Relaxed structures: Ir(001) on PbWO4(001) (scheelite structure)

The metal film is strained to fit the substrate, and the learned potential PET-MAD placed it. DFT then relaxed the substrate's upper half and the film's two nearest planes, with the rest of the film rigid.

The interface (36 Ir, 32 O, 8 Pb and 8 W atoms), relaxed in r2SCAN+rVV10:
84
Lattice="5.4524 5.4524 0 -5.4524 5.4524 0 0 0 29.8269" pbc="T T F"
O -0.926 1.806 5.535
O 0.745 4.11 5.5
O -0.926 7.258 5.535
O 0.745 9.562 5.5
W 0.048 2.879 6.525
Pb -2.641 5.586 6.462
Pb 2.811 5.586 6.462
W 0.048 8.331 6.525
O 1.441 1.945 7.264
O 1.441 7.398 7.264
O -1.116 3.741 7.633
O -1.116 9.194 7.633
O -1.188 6.348 8.341
O 4.264 6.348 8.341
O -4.071 4.74 8.387
O 1.381 4.74 8.387
W -5.432 5.449 9.331
W 0.021 5.449 9.331
Pb -2.675 2.765 9.351
Pb -2.675 8.217 9.351
O 0.785 1.264 10.332
O -0.785 4.189 10.332
O 0.785 6.716 10.332
O -0.785 9.641 10.332
O 1.917 4.238 11.311
O 3.563 6.752 11.316
O -3.56 4.292 11.396
O -1.899 6.572 11.534
Pb 0.062 2.72 12.315
W 2.75 5.486 12.294
Pb -0.011 8.202 12.423
W -2.714 5.362 12.532
O 3.966 4.628 13.256
O 1.536 6.288 13.332
O -1.39 4.508 13.432
O -3.778 6.459 13.557
O -3.794 3.821 14.003
O -1.381 1.908 14.28
O 1.405 3.442 14.479
O -1.382 7.315 14.556
W -2.482 3.091 15.023
W -3.036 7.597 15.18
Pb 0.405 5.553 15.617
Pb 4.942 5.131 15.875
O -1.616 4.21 16.154
O -3.794 6.277 16.215
O 2.015 7.593 16.2
O 2.913 3.163 16.681
Ir -1.649 4.115 18.32
Ir 1.924 4.158 18.253
Ir -3.487 5.938 18.322
Ir -1.607 7.723 18.346
Ir 1.981 7.741 18.323
Ir 0.147 2.306 18.436
Ir 0.158 5.935 18.434
Ir 3.816 5.919 18.382
Ir 0.165 9.561 18.419
Ir 0.164 0.483 20.296
Ir -1.665 2.302 20.306
Ir 1.979 2.304 20.328
Ir -3.463 4.109 20.292
Ir 0.17 4.114 20.298
Ir 3.802 4.115 20.329
Ir -1.679 5.945 20.284
Ir 1.991 5.914 20.302
Ir 0.161 7.747 20.309
Ir 0.164 2.295 22.344
Ir -1.654 4.112 22.344
Ir 1.981 4.112 22.344
Ir -3.471 5.93 22.344
Ir 0.164 5.93 22.344
Ir 3.799 5.93 22.344
Ir -1.654 7.747 22.344
Ir 1.981 7.747 22.344
Ir 0.164 9.565 22.344
Ir 0.164 0.477 24.261
Ir -1.654 2.295 24.261
Ir 1.981 2.295 24.261
Ir -3.471 4.112 24.261
Ir 0.164 4.112 24.261
Ir 3.799 4.112 24.261
Ir -1.654 5.93 24.261
Ir 1.981 5.929 24.261
Ir 0.164 7.747 24.261

The substrate's slab alone (32 O, 8 Pb and 8 W atoms), relaxed in r2SCAN+rVV10:
48
Lattice="5.4524 5.4524 0 -5.4524 5.4524 0 0 0 29.8269" pbc="T T F"
O -0.926 1.806 5.535
O 0.745 4.11 5.5
O -0.926 7.258 5.535
O 0.745 9.562 5.5
W 0.048 2.879 6.525
Pb -2.641 5.586 6.462
Pb 2.811 5.586 6.462
W 0.048 8.331 6.525
O 1.441 1.945 7.264
O 1.441 7.398 7.264
O -1.116 3.741 7.633
O -1.116 9.194 7.633
O -1.188 6.348 8.341
O 4.264 6.348 8.341
O -4.071 4.74 8.387
O 1.381 4.74 8.387
W -5.432 5.449 9.331
W 0.021 5.449 9.331
Pb -2.675 2.765 9.351
Pb -2.675 8.217 9.351
O 0.785 1.264 10.332
O -0.785 4.189 10.332
O 0.785 6.716 10.332
O -0.785 9.641 10.332
O -3.489 4.249 11.373
O 1.967 4.247 11.38
O -1.977 6.675 11.438
O 3.473 6.671 11.454
Pb 0.047 2.759 12.342
Pb 0.049 8.209 12.344
W -2.723 5.436 12.459
W 2.728 5.43 12.474
O -1.338 4.694 13.362
O 4.119 4.69 13.375
O -3.952 6.377 13.407
O 1.49 6.371 13.413
O 1.613 9.232 14.05
O 1.622 3.784 14.052
O -1.318 1.912 14.413
O -1.301 7.371 14.412
W -2.687 2.883 15.156
W 2.788 2.893 15.152
Pb 0.073 0.128 15.254
Pb 0.073 5.58 15.26
O 1.809 1.849 16.156
O -1.967 4.084 16.196
O 3.509 4.095 16.193
O 1.78 7.292 16.16

The substrate's slab alone (32 O, 8 Pb and 8 W atoms), relaxed in r2SCAN+rVV10:
48
Lattice="5.4524 5.4524 0 -5.4524 5.4524 0 0 0 29.8269" pbc="T T F"
O -0.926 1.806 5.535
O 0.745 4.11 5.5
O -0.926 7.258 5.535
O 0.745 9.562 5.5
W 0.048 2.879 6.525
Pb -2.641 5.586 6.462
Pb 2.811 5.586 6.462
W 0.048 8.331 6.525
O 1.441 1.945 7.264
O 1.441 7.398 7.264
O -1.116 3.741 7.633
O -1.116 9.194 7.633
O -1.188 6.348 8.341
O 4.264 6.348 8.341
O -4.071 4.74 8.387
O 1.381 4.74 8.387
W -5.432 5.449 9.331
W 0.021 5.449 9.331
Pb -2.675 2.765 9.351
Pb -2.675 8.217 9.351
O 0.785 1.264 10.332
O -0.785 4.189 10.332
O 0.785 6.716 10.332
O -0.785 9.641 10.332
O -3.488 4.238 11.387
O 1.965 4.238 11.387
O -1.979 6.665 11.445
O 3.474 6.665 11.445
Pb 0.038 2.748 12.35
Pb 0.038 8.201 12.35
W -2.727 5.43 12.467
W 2.726 5.43 12.467
O -1.356 4.669 13.376
O 4.097 4.669 13.376
O -3.976 6.35 13.409
O 1.477 6.35 13.409
O 1.582 3.751 14.092
O 1.581 9.204 14.092
O -1.336 1.883 14.386
O -1.336 7.336 14.386
W -2.69 2.846 15.162
W 2.762 2.847 15.162
Pb 0.061 0.1 15.258
Pb 0.061 5.552 15.258
O -1.952 4.034 16.206
O 3.501 4.034 16.206
O -3.647 7.234 16.168
O 1.805 7.234 16.168

The strained film alone (36 Ir atoms), relaxed in r2SCAN+rVV10:
36
Lattice="5.4524 5.4524 0 -5.4524 5.4524 0 0 0 29.8269" pbc="T T F"
Ir 0.798 2.645 18.11
Ir -1.02 4.462 18.11
Ir 2.615 4.462 18.11
Ir -2.837 6.28 18.11
Ir 0.798 6.28 18.11
Ir 4.433 6.28 18.11
Ir -1.02 8.097 18.11
Ir 2.615 8.097 18.11
Ir 0.798 9.915 18.11
Ir 0.798 0.828 20.036
Ir -1.019 2.646 20.036
Ir 2.616 2.646 20.036
Ir -2.837 4.463 20.036
Ir 0.798 4.463 20.036
Ir 4.433 4.463 20.036
Ir -1.019 6.28 20.036
Ir 2.616 6.28 20.036
Ir 0.798 8.098 20.036
Ir 0.798 2.646 22.07
Ir -1.019 4.463 22.07
Ir 2.616 4.463 22.07
Ir -2.836 6.281 22.07
Ir 0.798 6.281 22.07
Ir 4.433 6.281 22.07
Ir -1.019 8.098 22.07
Ir 2.616 8.098 22.07
Ir 0.798 9.916 22.07
Ir 0.798 0.828 23.987
Ir -1.019 2.646 23.987
Ir 2.616 2.646 23.987
Ir -2.836 4.463 23.987
Ir 0.798 4.463 23.987
Ir 4.433 4.463 23.987
Ir -1.019 6.281 23.987
Ir 2.616 6.281 23.987
Ir 0.799 8.098 23.987
